Relaxed structures: amorphous Zr57Si43 oxynitride with 32% N

A learned potential made each cell by melting and quenching, and DFT then relaxed it at 0 K.

A cell of the glass, with its volume free (N20O44Si16Zr21), relaxed in r2SCAN+rVV10:
101
Lattice="10.7614 0 0 0 10.7614 0 0 0 10.7614" pbc="T T T"
N 4.878 2.975 0.069
O 9.593 7.701 0.077
Si 10.17 0.652 0.179
Si 3.223 3.332 0.313
Si 6.343 3.856 0.266
Zr 3.944 6.492 0.429
O 7.784 9.652 0.591
O 9.081 1.708 0.703
Si 7.987 7.977 0.717
O 2.822 4.795 0.814
O 5.944 5.375 0.759
O 1.939 7.118 0.942
O 3.014 10.028 1.046
Zr 1.345 8.96 1.072
Zr 7.17 0.833 1.162
O 7.165 3.01 1.392
N 9.444 5.258 1.498
N 2.984 2.286 1.639
Zr 0.681 5.406 1.6
O 10.363 10.45 1.586
O 0.451 3.211 1.699
O 5.383 1.06 2.153
Zr 9.102 3.458 2.29
N 4.382 7.005 2.333
N 7.617 7.427 2.312
Si 4.518 2.432 2.476
Si 1.636 2.636 2.671
O 5.066 3.873 2.827
Zr 5.99 5.631 2.849
O 0.094 7.191 2.818
O 7.994 10.37 2.986
Zr 3.289 10.677 2.997
Si 9.574 0.112 3.084
O 1.825 9.295 3.104
O 1.388 1.221 3.446
O 9.414 1.666 3.381
Zr 9.046 6.262 3.442
O 7.701 4.722 3.545
O 1.985 3.956 3.576
O 10.306 4.572 3.843
Zr 6.805 8.88 3.799
O 3.897 1.881 3.878
Si 4.149 7.63 3.886
N 4.706 9.308 3.886
O 10.357 10.046 4.236
Zr 0.755 8.183 4.446
N 5.438 6.685 4.649
O 2.764 7.548 4.77
N 8.642 7.462 5.233
Zr 0.959 4.294 5.319
N 2.923 0.241 5.451
Zr 0.874 0.48 5.543
Si 3.658 1.813 5.511
O 0.242 2.405 5.707
N 0.658 6.415 5.693
N 6.671 9.336 5.75
N 5.239 1.397 6.048
N 2.897 3.149 6.205
Si 5.47 5.996 6.195
Zr 4.762 10.038 6.216
O 0.827 9.124 6.332
O 5.625 4.273 6.506
O 9.787 4.44 6.549
Si 7.605 8.171 6.497
O 3.896 6.053 6.767
O 10.005 0.467 6.941
Si 6.028 2.635 6.857
Zr 9.614 6.388 6.867
Zr 2.015 7.165 7.047
O 7.586 2.47 7.067
N 6.696 6.746 7.117
Zr 9.575 2.461 7.17
O 3.254 8.821 7.317
Zr 3.649 4.22 7.777
N 8.522 8.797 7.807
O 1.693 5.027 7.854
O 1.614 0.584 8.066
Zr 10.512 9.558 8.158
O 5.128 2.617 8.294
N 0.218 7.376 8.295
O 5.358 9.889 8.255
O 10.698 3.036 8.727
O 8.875 6.002 8.852
Zr 6.709 5.987 9.114
Si 0.957 4.234 9.156
Zr 3.316 9.606 9.172
Zr 7.149 9.586 9.24
Si 1.918 1.491 9.345
O 4.657 5.453 9.259
O 3.57 0.955 9.647
N 2.341 3.175 9.558
Si 5.091 1.705 9.689
O 7.155 4.059 9.669
Si 10.17 6.624 9.664
O 9.545 10.631 9.67
O 1.326 9.31 9.767
O 3.937 8.045 10
N 6.406 0.772 10.065
N 0.431 5.384 10.22
N 6.907 7.685 10.186
O 0.922 1.142 10.598

A cell of the glass, with its volume free (N20O42Si15Zr21), relaxed in r2SCAN+rVV10:
98
Lattice="10.6578 0 0 0 10.6578 0 0 0 10.6578" pbc="T T T"
Si 10.288 8.984 0.027
Zr 4.181 2.213 0.116
O 10.264 5.237 0.269
O 8.083 6.583 0.262
Si 7.47 8.055 0.302
N 7.967 0.885 0.547
Si 7.423 2.475 0.855
Zr 1.142 1.506 1.035
O 1.837 3.584 1.053
N 5.798 2.208 1.545
O 10.288 8.427 1.591
N 4.627 9.405 1.638
Zr 6.393 0.053 1.791
O 7.078 8.303 1.895
O 8.241 3.262 1.975
Zr 9.869 6.149 2.07
O 3.017 1.215 2.174
O 10.65 0.458 2.255
Si 2.023 4.259 2.552
N 1.482 5.888 2.675
O 7.723 5.929 2.724
O 5.166 6.56 2.903
N 3.673 4.082 3.003
Si 6.691 7.145 3.117
O 1.127 3.012 3.244
Zr 3.551 10.13 3.153
O 7.963 10.457 3.18
O 9.878 4.73 3.294
Zr 9.889 9.689 3.251
N 5.347 0.355 3.663
Zr 4.925 2.447 3.705
Zr 8.029 4.037 3.753
Si 4.477 5.356 3.768
O 9.723 7.453 3.918
O 1.107 9.112 4.078
Zr 1.769 7.105 4.259
O 3.559 8.298 4.303
O 6.841 2.319 4.499
O 5.767 4.588 4.501
Si 0.341 2.577 4.59
N 7.03 7.634 4.707
O 0.497 0.98 4.754
O 9.379 2.8 4.836
Zr 7.12 0.357 4.934
O 3.451 5.863 4.969
Si 8.594 7.037 5.074
O 3.166 10.557 5.337
N 8.377 5.402 5.48
O 9.047 10.028 5.497
O 4.056 2.261 5.716
N 0.993 3.395 5.946
Zr 1.042 10.106 5.937
O 1.094 6.255 5.958
Zr 4.134 8.783 6.188
O 5.91 10.078 6.207
Si 3.468 1.013 6.538
Zr 6.401 5.413 6.513
O 9.334 7.636 6.471
Zr 9.444 4.095 6.665
Zr 2.526 4.879 6.746
Si 9.102 9.218 6.948
N 2.266 8.631 7.068
N 1.89 0.967 7.261
Si 0.986 2.381 7.329
N 4.529 4.797 7.333
N 7.491 3.947 7.497
O 5.133 7.58 7.518
N 10.594 9.541 7.64
O 4.17 0.096 7.723
O 10.087 2.177 7.741
Zr 0.598 7.285 7.771
O 7.801 9.21 7.846
N 7.471 1.229 8.185
N 10.161 5.255 8.226
O 1.871 3.383 8.252
O 7.235 6.445 8.304
Zr 6.238 10.367 8.297
O 2.056 5.931 8.458
Si 6.947 2.783 8.628
Si 5.838 7.075 8.891
Zr 1.899 10.105 8.947
Si 4.597 4.457 8.997
N 5.344 2.914 9.183
Zr 8.592 5.18 9.524
Zr 9.266 1.219 9.63
O 5.208 5.826 9.715
O 0.452 7.93 9.749
O 3.302 8.947 9.84
Zr 1.215 4.475 9.869
N 7.879 3.25 10.022
N 6.04 8.385 10
O 3.393 4.134 10.062
O 5.252 0.179 10.25
O 2.588 1.08 10.177
O 0.052 2.57 10.289
N 0.256 10.526 10.319
O 8.651 9.026 10.407
Si 4.627 9.312 10.646

A cell of the glass, with its volume free (N20O42Si16Zr20), relaxed in r2SCAN+rVV10:
98
Lattice="10.838 0 0 0 10.838 0 0 0 10.838" pbc="T T T"
O 5.66 2.979 0.057
O 9.772 3.518 0.156
O 0.615 1.13 0.463
Zr 2.078 2.609 0.552
N 2.452 6.83 0.763
N 0.252 9.067 0.756
Zr 4.548 7.848 0.944
O 3.518 4.336 1.123
O 7.268 4.768 1.061
Si 6.628 3.327 1.296
O 9.317 6.035 1.327
O 2.785 9.294 1.347
N 9.281 0.191 1.446
O 7.853 2.217 1.381
O 1.049 4.425 1.363
O 6.268 7.209 1.439
Si 1.545 8.18 1.424
Si 0.076 10.664 1.389
Si 2.334 5.388 1.625
Zr 9.969 4.296 2.265
N 2.805 2.014 2.399
Si 8.667 1.256 2.586
Zr 7.621 6.389 2.743
Zr 3.251 10.808 2.712
O 5.904 3.283 2.777
O 0.881 10.832 2.809
O 1.01 7.625 2.893
O 4.51 8.55 2.932
Zr 3.908 3.516 3.085
O 2.765 5.388 3.224
O 5.06 0.378 3.286
N 9.774 2.404 3.353
O 8.171 4.606 3.575
O 9.141 7.393 3.605
O 0.197 5.03 3.693
N 7.597 0.976 3.82
Si 10.656 7.694 4.061
O 6.16 6.842 4.214
Si 5.284 8.199 4.325
Si 6.221 0.224 4.436
O 10.668 9.228 4.543
Si 0.791 10.518 4.48
Zr 7.527 2.952 4.647
N 2.51 10.344 4.566
N 6.366 9.406 4.92
Si 10.382 2.307 4.99
Zr 1.605 5.156 5.023
O 3.541 3.867 5.052
O 0.356 6.84 5.4
N 0.107 0.814 5.494
O 4.06 8.199 5.523
O 0.639 3.451 5.607
N 5.81 1.218 5.788
Si 3.1 9.521 5.891
N 9.047 2.574 6.059
O 6.56 3.86 6.204
O 8.598 6.944 6.511
Zr 7.47 8.585 6.533
O 1.7 9.059 6.597
Zr 4.581 3.25 6.741
O 8.887 9.825 6.859
Si 5.449 0.404 7.241
N 3.916 10.343 7.173
O 2.695 2.642 7.285
O 1.56 5.446 7.257
Zr 9.681 0.727 7.403
Zr 10.219 6.534 7.447
Zr 8.073 3.601 7.686
O 6.088 7.176 7.701
Zr 0.8 3.563 7.856
N 4.472 4.897 7.984
N 6.348 9.968 8.067
N 9.849 4.637 8.23
Si 1.608 8.797 8.202
O 0.57 1.617 8.349
N 5.073 1.718 8.298
Zr 4.633 8.442 8.339
O 0.112 8.245 8.434
Zr 2.708 0.964 8.457
Si 5.784 5.78 8.648
N 2.783 7.662 8.561
N 8.411 1.907 8.712
N 7.135 4.934 9.057
Zr 2.935 5.678 9.089
O 1.822 10.117 9.065
O 9.212 6.975 9.394
O 9.81 10.672 9.357
O 1.813 4.019 9.603
O 4.844 6.579 9.832
Si 6.495 9.997 9.792
Si 5.103 1.732 10.013
Zr 9.669 8.843 10.089
O 5.08 9.172 10.242
N 3.448 1.489 10.343
Zr 8.748 5.242 10.294
O 7.707 9.17 10.386
O 6.223 0.595 10.473
Zr 9.316 1.583 10.508

A cell of the glass, with its volume free (N20O42Si15Zr21), relaxed in r2SCAN+rVV10:
98
Lattice="10.6644 0 0 0 10.6644 0 0 0 10.6644" pbc="T T T"
N 1.383 7.307 0.055
Zr 5.506 8.382 0.184
O 2.733 4.135 0.27
O 0.223 4.113 0.445
Zr 10.127 2.159 0.548
Zr 0.194 9.09 0.595
O 4.043 2.07 0.98
Zr 2.852 6.222 0.998
N 5.045 10.237 1.151
Zr 5.958 1.313 1.266
N 0.021 0.412 1.364
O 8.055 0.913 1.436
O 9.567 5.995 1.401
Si 3.051 3.2 1.596
Zr 7.656 6.25 1.576
N 4.184 7.654 1.554
O 7.129 8.375 1.68
O 2.481 10.557 1.804
O 6.841 4.498 1.954
O 9.18 3.165 2.054
N 1.59 2.555 2.16
Si 1.245 0.867 2.44
O 3.95 4.421 2.355
O 0.283 8.45 2.441
Zr 0.099 4.424 2.585
N 1.493 5.971 2.631
Zr 3.928 9.349 2.743
Si 8.079 0.748 3.069
Si 7.274 8.649 3.316
N 6.493 1.483 3.367
Si 1.066 7.424 3.407
Zr 7.504 3.471 3.495
O 7.8 7.084 3.584
N 8.312 9.913 3.794
O 2.432 8.223 3.914
O 5.75 9.014 3.874
N 0.96 0.417 4.049
Si 4.313 4.667 3.989
O 9.049 1.675 4.098
O 9.135 4.803 4.082
O 3.453 3.37 4.487
N 5.911 4.544 4.508
O 0.744 3.449 4.57
O 3.757 6.035 4.613
O 0.089 7.328 4.73
N 3.652 10.429 4.726
Zr 5.557 0.366 5.127
Zr 9.945 0.019 5.211
Si 2.118 0.288 5.3
Zr 8.982 6.615 5.263
Si 2.145 3.212 5.395
O 7.655 3.276 5.726
Zr 3.506 7.74 5.664
Zr 9.707 3.282 5.771
O 7.821 8.23 5.845
O 2.256 1.742 6.082
Si 6.576 4.49 6.059
O 5.084 1.936 6.162
O 1.047 10.187 6.369
O 2.16 4.339 6.544
O 10.315 5.157 6.488
O 7.643 5.668 6.543
N 10.061 1.547 6.624
O 5.299 7.183 6.696
Si 6.556 8.288 6.887
N 5.755 9.795 6.909
N 2.366 6.719 7.004
O 3.167 9.185 7.184
Si 0.98 5.652 7.358
N 5.73 4.411 7.566
O 7.22 1.434 7.723
Zr 3.737 5.248 7.823
Zr 5.384 2.327 8.031
O 9.502 9.764 8.039
Si 4.421 9.861 7.981
Zr 0.338 0.575 8.231
O 0.234 6.935 8.237
N 7.308 7.905 8.387
O 4.111 0.747 8.529
O 3.584 3.379 8.721
Zr 7.069 5.858 8.701
N 1.303 4.792 8.826
Zr 2.232 7.958 8.851
Si 8.477 8.968 9.015
Si 7.708 1.068 9.198
O 8.693 5.153 9.354
O 3.719 6.374 9.446
O 9.281 1.468 9.455
Si 2.084 3.445 9.495
N 4.127 9.114 9.485
N 1.464 1.873 9.638
N 1.417 9.828 9.592
O 7.509 10.169 9.673
O 6.566 1.954 10.023
Zr 10.495 5.879 10.08
O 9.286 8.235 10.247
Zr 3.022 0.243 10.366
O 6.468 6.458 10.578

A cell of the glass, with its volume free (N20O42Si16Zr20), relaxed in r2SCAN+rVV10:
98
Lattice="10.6385 0 0 0 10.6385 0 0 0 10.6385" pbc="T T T"
Zr 10.423 0.077 0.083
O 1.782 0.318 0.167
O 4.444 0.093 0.296
O 1.104 3.472 0.35
Zr 9.877 5.174 0.617
N 6.556 8.743 0.57
N 3.417 4.805 0.69
O 1.133 6.093 0.673
Zr 5.269 3.839 1.112
O 8.651 6.533 1.151
Zr 1.847 7.96 1.279
O 8.192 2.535 1.402
Si 2.317 3.734 1.422
N 3.839 8.536 1.517
O 6.488 0.806 1.575
O 3.483 2.558 1.806
N 9.399 0.12 1.879
Si 7.979 1.056 2.12
Zr 7.346 7.658 2.191
Zr 5.055 10.209 2.262
O 9.757 4.278 2.481
O 0.95 9.416 2.613
N 6.13 3.983 2.935
N 5.499 6.717 2.855
N 1.778 3.697 3.021
Si 4.044 7.557 2.971
N 2.478 6.894 3.091
Si 10.015 9.718 3.089
O 3.695 0.68 3.305
O 6.637 9.487 3.349
Si 2.892 2.261 3.448
N 9.019 8.397 3.376
Si 0.292 4.195 3.638
O 7.91 1.334 3.732
Zr 8.025 3.494 3.652
Si 6.063 5.467 3.84
N 7.748 5.779 4.029
O 1.592 1.396 4.06
N 4.089 8.784 4.175
Zr 2.272 10.018 4.255
N 0.294 5.723 4.364
O 10.152 3.135 4.636
Si 1.712 6.608 4.589
O 10.093 10.45 4.586
O 3.763 2.926 4.665
Zr 9.246 6.845 4.794
Zr 7.749 10.033 4.94
O 1.183 8.09 5.191
O 5.24 5.322 5.255
O 7.347 3.293 5.563
Si 4.724 8.844 5.748
Zr 0.496 1.818 5.933
O 2.528 5.826 5.856
O 6.317 8.448 5.894
O 4.677 10.45 6.002
O 8.805 8.674 6.123
Zr 3.939 4.201 6.172
N 1.84 10.599 6.161
O 7.294 0.727 6.302
Zr 0.081 9.453 6.595
Si 6.848 2.232 6.69
O 8.908 6.311 6.765
O 2.214 2.589 6.901
O 3.813 8.074 6.852
O 10.142 0.618 7.168
Zr 3.47 0.801 7.175
N 5.185 2.287 7.201
O 10.498 3.417 7.418
Zr 7.32 7.616 7.545
Zr 2.346 7.045 7.785
Zr 8.991 4.671 7.929
O 7.77 2.755 7.986
N 0.626 8.107 8.049
O 7.131 5.551 8.176
N 4.61 4.558 8.34
O 6.27 9.502 8.72
Si 4.791 2.915 8.765
N 1.893 5.097 8.777
O 5.517 7.16 8.786
O 3.364 10.142 8.817
Zr 1.303 3.163 8.883
N 8.559 8.371 9.033
Si 5.745 5.566 9.057
N 3.304 2.099 9.247
O 9.937 6.126 9.31
Si 10.124 7.76 9.266
O 10.179 1.761 9.745
Zr 8.059 2.186 9.933
O 8.89 4.024 9.914
N 2.934 7.347 9.88
Si 7.432 9.363 9.867
O 5.884 2.651 10.007
Zr 4.675 8.675 10.018
O 8.263 0.135 10.087
Si 3.199 0.607 10.07
Si 2.473 5.73 10.258
O 6.061 5.284 10.621
O 0.084 8.567 10.625

A cell of the glass, with its volume free (N20O44Si16Zr21), relaxed in r2SCAN+rVV10:
101
Lattice="10.6715 0 0 0 10.6715 0 0 0 10.6715" pbc="T T T"
O 2.262 8.735 0.025
O 0.011 2.12 0.231
O 8.248 4.068 0.228
N 4.344 4.724 0.152
O 0.034 7.382 0.192
O 1.924 3.587 0.295
Si 2.693 5.052 0.285
Zr 9.689 0.26 0.391
N 5.207 2.342 0.431
O 8.706 9.221 0.426
N 2.326 0.927 0.46
Si 6.408 1.314 0.93
O 8.293 6.853 1.014
Si 2.03 10.029 1.03
O 6.213 10.422 0.954
Si 1.423 2.184 1.099
N 4.829 7.567 1.147
Zr 6.799 8.584 1.431
O 2.266 5.921 1.561
O 10.462 4.44 1.657
N 0.431 9.989 1.691
Zr 9.9 8.037 1.906
Zr 5.164 3.633 2.129
Zr 8.507 5.074 2.06
O 3.19 9.731 2.258
O 6.714 2.002 2.429
O 6.534 4.922 2.418
Si 4.145 8.268 2.515
O 9.116 0.763 2.654
O 1.152 2.223 2.664
Si 2.727 5.839 3.117
O 8.242 8.694 3.094
N 5.464 9.153 3.218
N 3.667 4.491 3.332
O 9.517 6.47 3.274
N 3.174 7.398 3.595
O 4.348 2.147 3.736
Zr 0.36 3.757 3.763
N 8.882 3.831 3.751
O 0.299 8.452 3.765
Zr 10.616 10.639 3.812
Zr 3.966 0.216 3.993
O 1.35 5.599 4.008
Zr 8.028 1.817 4.072
O 1.969 0.396 4.497
Si 3.653 3.458 4.691
Si 6.211 9.417 4.689
O 10.083 1.751 4.867
Zr 9.044 7.662 4.851
N 7.018 0.199 5.016
Zr 1.624 7.537 5.07
N 2.048 3.076 5.166
Si 8.608 4.417 5.318
O 7.978 5.896 5.466
O 4.713 9.654 5.486
O 9.778 9.669 5.526
O 7.105 8.339 5.663
Si 2.025 1.518 5.808
O 4.769 3.817 5.81
O 10.192 4.351 5.938
O 10.557 6.998 6.057
O 3.658 1.223 6.158
N 7.779 3.215 6.159
N 5.018 6.742 6.245
O 1.979 9.04 6.341
O 2.377 6.148 6.674
Zr 6.256 4.548 7.046
Si 6.311 7.489 7
N 0.987 1.062 7.059
Zr 9.947 2.45 7.074
Zr 7.367 10.439 7.08
Si 3.852 6.26 7.328
Zr 3.78 9.203 7.361
O 9.037 0.678 7.523
Zr 0.508 5.474 7.506
Zr 0.011 9.731 7.502
O 5.878 0.976 7.674
O 5.924 8.95 7.71
Si 4.299 1.293 7.786
O 8.8 8.842 8.012
N 7.013 6.423 8.104
O 4.455 5.129 8.293
N 3.305 0.05 8.446
N 0.739 3.525 8.364
O 0.871 8.003 8.474
O 3.772 7.49 8.553
N 3.705 2.582 8.695
O 9.001 2.926 8.87
N 9.794 5.727 8.923
N 6.326 3.572 8.961
Zr 1.827 1.614 9.051
Zr 8.557 7.359 9.399
O 0.161 10.6 9.411
Si 7.673 3.027 9.766
Si 4.812 3.344 9.756
O 1.975 6.013 9.791
Zr 5.167 6.681 9.95
Si 1.345 7.598 9.955
Zr 10.302 4.147 10.143
O 6.685 7.928 10.132
O 7.742 1.541 10.595
